Computed properties of La5P4Sb (R-3m)

La5P4Sb was derived from Y5P4Sb (R-3m; itself a constructed crystal) by replacing Y by La.

The geometry is from r2SCAN (VASP, 450 eV cutoff) under symmetry constraints. Values from PBEsol (VASP) and the machine-learned potential SevenNet-l3i5 follow a separate relaxation.

Computing times, on virtual CPUs of a shared Intel Xeon server
Method | k-points | One run
r2SCAN (VASP) | 8×8×8 | 5.8 min on 8 CPUs
PBEsol (VASP) | 8×8×8 | 2.3 min on 12 CPUs
MGGAC (VASP) | 8×8×8 | 9.8 min on 2 CPUs
revTPSS (VASP) | 8×8×8 | 45 min on 4 CPUs
HSE06 (VASP) | 8×8×8 | 2.4 h on 16 CPUs
SevenNet-l3i5 | n/a | under 1 s on 1 CPU
One run is the wall time to compute the 10-atom cell from scratch, at fixed geometry with those k-points, plus any analysis of its bands, orbitals and charges, which differs between methods. HSE06 (VASP) takes its exact exchange from every second k-point along each axis.

The formation energy's elemental references include orthorhombic P. The density of states is a broadened average over interpolated bands, and can be 20% or more from the value at the Fermi level itself.

Trigonal, R-3m (No. 166, hexagonal axes), with a = 4.342 Å, c = 53.688 Å
P 6c (0, 0, 0.0970), 6c (0, 0, 0.3010)
La 3a (0, 0, 0), 6c (0, 0, 0.2047), 6c (0, 0, 0.3977)
Sb 3b (0, 0, 1/2)

Property | r2SCAN | PBEsol | SevenNet-l3i5
Formation energy (eV/atom) | −1.756 | −1.488 | −1.537
Volume per atom (Å³) | 29.22 | 27.91 | 28.96
Bulk modulus (GPa) | n/a | n/a | 71
Density of states at E_F (states/eV per atom) | 0.13 | 0.22 | n/a

It has no band gap in r2SCAN, and the states at the Fermi level are mainly La d and Sb p. It has none in HSE06 either.

At 0 K, SevenNet-l3i5 finds no imaginary vibration in a supercell of 40 atoms.